Relaxed structures: Fm-3m Cu(100) on Fd-3m Ca2Nb2O7(110)

12 cells of Cu(100) on 1 of Ca2Nb2O7(110), with [010] along [1-10]; the film is strained by +3.2% and −2.7% in the plane and +0.3% along its normal. The learned potential PET-MAD placed the film on the substrate, for up to three pairs of terminations. DFT then relaxed up to 6 Å on each side of the interface, with the rest of the substrate held and the rest of the film rigid, and the same atoms of each slab alone.

The interface (Ca20Cu84Nb20O70), relaxed in r2SCAN+rVV10:
194
Lattice="7.3645 0 0 0 10.415 0 0 0 44.8" pbc="T T F"
O 1.492 2.868 6.688
O 5.863 2.868 6.696
Nb 7.36 3.786 7.188
Ca 3.673 4.006 7.244
O 1.39 5.416 7.457
O 5.986 5.421 7.457
O 3.684 6.147 8.646
Ca 1.875 1.319 8.897
Ca 5.483 1.318 8.899
O 0 7.291 8.92
O 3.678 2.783 8.966
O 0.001 3.284 8.998
Nb 1.745 6.417 9.012
Nb 5.614 6.416 9.014
O 3.681 10.117 8.956
O 7.363 0.307 9.166
O 2.253 7.931 10.169
O 5.115 7.932 10.171
O 1.471 5.232 10.405
O 5.891 5.231 10.405
Nb 3.682 9.238 10.55
Ca 0.001 9.172 10.707
Nb 0 3.808 10.888
Ca 3.682 3.805 10.93
O 2.259 0.065 11.225
O 5.102 0.066 11.228
O 1.462 2.675 11.2
O 5.9 2.676 11.198
O 0 0.596 12.632
Nb 1.841 1.302 12.632
Nb 5.523 1.302 12.632
O 3.682 2.008 12.632
O 0 4.612 12.632
O 3.682 5.207 12.632
Ca 1.841 6.509 12.632
Ca 5.523 6.509 12.632
O 0 7.811 12.632
O 3.682 8.407 12.632
O 2.262 0 14.052
O 5.102 0 14.052
O 1.42 2.604 14.052
O 5.945 2.604 14.052
Nb 0 3.906 14.473
Ca 3.682 3.906 14.473
Ca 0 9.113 14.473
Nb 3.682 9.113 14.473
O 1.42 5.207 14.895
O 5.945 5.207 14.895
O 2.262 7.811 14.895
O 5.102 7.811 14.895
O 0 0 16.315
Ca 1.841 1.302 16.315
Ca 5.523 1.302 16.315
O 3.682 2.604 16.315
O 0 3.2 16.315
O 3.682 5.803 16.315
Nb 1.841 6.509 16.315
Nb 5.523 6.509 16.315
O 0 7.215 16.315
O 3.682 9.819 16.315
O 1.42 5.207 17.735
O 5.945 5.207 17.735
O 2.262 7.811 17.735
O 5.102 7.811 17.735
Nb 0 3.906 18.156
Ca 3.682 3.906 18.156
Ca 0 9.113 18.156
Nb 3.682 9.113 18.156
O 2.262 0 18.577
O 5.102 0 18.577
O 1.42 2.604 18.577
O 5.945 2.604 18.577
O 3.682 5.293 19.915
Ca 1.879 6.642 19.938
Ca 5.486 6.643 19.936
O 0.013 0.633 19.977
Nb 5.563 1.226 19.968
Nb 1.917 1.262 19.967
O 3.692 2.052 19.966
O 0.001 4.714 19.991
O -0.001 7.884 20.04
O 3.682 8.481 20
O 2.256 0.056 21.411
O 5.101 0.056 21.408
O 1.439 2.663 21.391
O 5.93 2.661 21.392
Ca 3.694 3.861 21.592
Nb 0.002 3.823 21.712
Ca 0.008 9.17 21.973
Nb 3.681 9.254 22.137
O 1.535 5.281 22.182
O 5.832 5.283 22.182
O 2.248 7.954 22.495
O 5.117 7.958 22.499
O 7.363 0.343 23.445
O 3.682 2.796 23.502
Ca 1.877 1.359 23.64
Ca 5.483 1.355 23.643
O 0.002 3.584 23.596
Nb 1.759 6.412 23.603
Nb 5.61 6.414 23.603
O 0.002 7.243 23.746
O 3.68 10.141 23.704
O 3.684 6.157 23.946
Ca 3.684 4.046 25.186
O 1.467 5.392 25.218
O 5.899 5.394 25.218
Nb 0.001 3.773 25.534
O 1.503 2.663 25.654
O 5.862 2.665 25.653
Cu 1.789 5.889 27.404
Cu 5.581 5.89 27.404
Cu 0.003 0.656 27.601
Cu 3.685 0.718 27.622
Cu 1.846 2.511 27.591
Cu 5.523 2.511 27.591
Cu 3.685 7.638 27.553
Cu 0.003 7.732 27.555
Cu 1.871 9.397 27.579
Cu 5.499 9.398 27.577
Cu 3.685 4.256 27.89
Cu 0.003 4.261 28.009
Cu 1.849 0.721 29.334
Cu 5.522 0.721 29.333
Cu 1.851 7.662 29.287
Cu 5.519 7.663 29.286
Cu 0.003 9.397 29.326
Cu 3.686 9.386 29.32
Cu 0.003 2.383 29.406
Cu 3.685 2.422 29.38
Cu 3.686 6.03 29.375
Cu 0.003 6.081 29.401
Cu 1.867 4.239 29.458
Cu 5.503 4.238 29.458
Cu 1.849 9.405 31.132
Cu 5.522 9.405 31.132
Cu 0.003 0.694 31.169
Cu 3.686 0.708 31.158
Cu 1.846 2.45 31.162
Cu 5.525 2.45 31.162
Cu 0.003 4.225 31.154
Cu 3.686 4.221 31.18
Cu 1.845 5.987 31.17
Cu 5.527 5.987 31.169
Cu 0.003 7.729 31.173
Cu 3.686 7.705 31.159
Cu 1.844 0.742 32.941
Cu 5.527 0.742 32.941
Cu 0.003 2.478 32.941
Cu 3.686 2.478 32.941
Cu 1.844 4.213 32.941
Cu 5.527 4.213 32.941
Cu 0.003 5.949 32.941
Cu 3.686 5.949 32.941
Cu 1.844 7.685 32.941
Cu 5.527 7.685 32.941
Cu 0.003 9.421 32.941
Cu 3.686 9.421 32.941
Cu 0.004 0.742 34.699
Cu 3.686 0.742 34.699
Cu 1.845 2.478 34.699
Cu 5.527 2.478 34.699
Cu 0.004 4.214 34.699
Cu 3.686 4.214 34.699
Cu 1.845 5.95 34.699
Cu 5.527 5.95 34.699
Cu 0.004 7.686 34.699
Cu 3.686 7.686 34.699
Cu 1.845 9.421 34.699
Cu 5.527 9.421 34.699
Cu 1.842 0.742 36.479
Cu 5.524 0.742 36.479
Cu 0 2.478 36.479
Cu 3.683 2.478 36.479
Cu 1.842 4.213 36.479
Cu 5.524 4.213 36.479
Cu 0 5.949 36.479
Cu 3.683 5.949 36.479
Cu 1.842 7.685 36.479
Cu 5.524 7.685 36.479
Cu 0 9.421 36.479
Cu 3.683 9.421 36.479
Cu 0 0.741 38.2
Cu 3.683 0.741 38.2
Cu 1.842 2.477 38.2
Cu 5.524 2.477 38.2
Cu 0 4.213 38.2
Cu 3.683 4.213 38.2
Cu 1.842 5.949 38.2
Cu 5.524 5.949 38.2
Cu 0 7.685 38.2
Cu 3.683 7.685 38.2
Cu 1.842 9.42 38.2
Cu 5.524 9.42 38.2

The strained slab of Fm-3m Cu(100) alone (Cu84), relaxed in r2SCAN+rVV10:
84
Lattice="7.3645 0 0 0 10.415 0 0 0 24" pbc="T T F"
Cu 0.007 0.747 6.711
Cu 3.689 0.747 6.711
Cu 1.848 2.483 6.711
Cu 5.53 2.483 6.711
Cu 0.007 4.219 6.711
Cu 3.689 4.219 6.711
Cu 1.848 5.955 6.711
Cu 5.53 5.955 6.711
Cu 0.007 7.691 6.711
Cu 3.689 7.691 6.711
Cu 1.848 9.426 6.711
Cu 5.53 9.426 6.711
Cu 1.848 0.747 8.434
Cu 5.53 0.747 8.434
Cu 0.007 2.483 8.434
Cu 3.689 2.483 8.434
Cu 1.848 4.219 8.434
Cu 5.53 4.219 8.434
Cu 0.007 5.955 8.434
Cu 3.689 5.955 8.434
Cu 1.848 7.691 8.434
Cu 5.53 7.691 8.434
Cu 0.007 9.426 8.434
Cu 3.689 9.426 8.434
Cu 0.008 0.747 10.223
Cu 3.69 0.747 10.223
Cu 1.849 2.483 10.223
Cu 5.531 2.483 10.223
Cu 0.008 4.219 10.223
Cu 3.69 4.219 10.223
Cu 1.849 5.955 10.223
Cu 5.531 5.955 10.223
Cu 0.008 7.691 10.223
Cu 3.69 7.691 10.223
Cu 1.849 9.426 10.223
Cu 5.531 9.426 10.223
Cu 1.849 0.747 11.998
Cu 5.532 0.747 11.998
Cu 0.008 2.483 11.998
Cu 3.691 2.483 11.998
Cu 1.849 4.219 11.998
Cu 5.532 4.219 11.998
Cu 0.008 5.955 11.998
Cu 3.691 5.955 11.998
Cu 1.849 7.69 11.998
Cu 5.532 7.69 11.998
Cu 0.008 9.426 11.998
Cu 3.691 9.426 11.998
Cu 0.009 0.748 13.755
Cu 3.691 0.748 13.755
Cu 1.85 2.483 13.755
Cu 5.532 2.483 13.755
Cu 0.009 4.219 13.755
Cu 3.691 4.219 13.755
Cu 1.85 5.955 13.755
Cu 5.532 5.955 13.755
Cu 0.009 7.691 13.755
Cu 3.691 7.691 13.755
Cu 1.85 9.427 13.755
Cu 5.532 9.427 13.755
Cu 1.847 0.747 15.536
Cu 5.529 0.747 15.536
Cu 0.005 2.483 15.536
Cu 3.688 2.483 15.536
Cu 1.847 4.219 15.536
Cu 5.529 4.219 15.536
Cu 0.005 5.955 15.536
Cu 3.688 5.955 15.536
Cu 1.847 7.69 15.536
Cu 5.529 7.69 15.536
Cu 0.005 9.426 15.536
Cu 3.688 9.426 15.536
Cu 0.005 0.747 17.256
Cu 3.688 0.747 17.256
Cu 1.847 2.482 17.256
Cu 5.529 2.482 17.256
Cu 0.005 4.218 17.256
Cu 3.688 4.218 17.256
Cu 1.847 5.954 17.256
Cu 5.529 5.954 17.256
Cu 0.005 7.69 17.256
Cu 3.688 7.69 17.256
Cu 1.847 9.426 17.256
Cu 5.529 9.426 17.256
